Relaxed structures: F-43m CdS(110) on F-43m CdTe(110)

4 cells of CdS(110) on 3 of CdTe(110), with [1-10] along [1-1-2]; the film is strained by −3.6% and −3.6% in the plane and +4.0% along its normal. The learned potential PET-MAD placed the film on the substrate, for up to three pairs of terminations. DFT then relaxed up to 6 Å on each side of the interface, with the rest of the substrate held and the rest of the film rigid, and the same atoms of each slab alone.

The strained slab of F-43m CdS(110) alone (44 Cd and 44 S atoms), relaxed in r2SCAN+rVV10:
88
Lattice="4.6152 6.5269 0 -9.2304 6.5269 0 0 0 35.84" pbc="T T F"
S 0.581 2.952 6.973
S -4.034 6.216 6.972
S 2.889 6.215 6.973
S -1.726 9.478 6.974
Cd 0.431 0.61 7.651
Cd -4.183 3.873 7.652
Cd 2.739 3.874 7.651
Cd -1.876 7.137 7.651
Cd -0.369 3.618 9.187
Cd -4.984 6.88 9.187
Cd 1.939 6.881 9.186
Cd -2.676 10.144 9.188
S -2.763 2.863 9.386
S -7.377 6.126 9.386
S -0.455 6.126 9.385
S -5.069 9.389 9.386
S 0.657 2.887 11.419
S -3.958 6.151 11.42
S 2.965 6.151 11.419
S -1.65 9.414 11.42
Cd -3.871 3.64 11.508
Cd -8.486 6.904 11.508
Cd -1.563 6.904 11.507
Cd -6.178 10.168 11.508
S -2.765 2.858 13.608
Cd -0.371 3.613 13.609
S -7.38 6.121 13.608
S -0.457 6.121 13.608
Cd -4.986 6.876 13.609
Cd 1.937 6.876 13.609
S -5.072 9.385 13.608
Cd -2.678 10.14 13.609
S 0.696 2.858 15.763
Cd -3.832 3.613 15.765
S -3.919 6.121 15.763
S 3.004 6.121 15.763
Cd -8.447 6.876 15.765
Cd -1.524 6.876 15.765
S -1.611 9.385 15.763
Cd -6.14 10.14 15.765
S -2.765 2.858 17.919
Cd -0.371 3.613 17.92
S -7.38 6.121 17.919
S -0.457 6.121 17.919
Cd -4.986 6.876 17.92
Cd 1.937 6.876 17.92
S -5.072 9.385 17.919
Cd -2.678 10.14 17.92
S 0.696 2.858 20.074
Cd -3.832 3.613 20.076
S -3.919 6.121 20.074
S 3.004 6.121 20.074
Cd -8.447 6.876 20.076
Cd -1.524 6.876 20.076
S -1.611 9.385 20.074
Cd -6.14 10.14 20.076
S -2.765 2.858 22.23
Cd -0.371 3.613 22.231
S -7.38 6.121 22.23
S -0.457 6.121 22.23
Cd -4.986 6.876 22.231
Cd 1.937 6.876 22.231
S -5.072 9.385 22.23
Cd -2.678 10.14 22.231
Cd -3.872 3.644 24.328
Cd -8.487 6.907 24.328
Cd -1.564 6.907 24.328
Cd -6.179 10.171 24.328
S 0.657 2.889 24.42
S -3.958 6.152 24.42
S 2.965 6.152 24.42
S -1.65 9.416 24.42
S -2.766 2.861 26.452
S -7.382 6.124 26.452
S -0.459 6.124 26.452
S -5.074 9.388 26.452
Cd -0.375 3.617 26.653
Cd -4.99 6.881 26.653
Cd 1.933 6.881 26.653
Cd -2.682 10.144 26.653
Cd 0.422 0.609 28.181
Cd -4.193 3.873 28.181
Cd 2.73 3.873 28.181
Cd -1.886 7.136 28.181
S 0.574 2.95 28.868
S -4.041 6.213 28.868
S 2.882 6.213 28.868
S -1.733 9.477 28.868
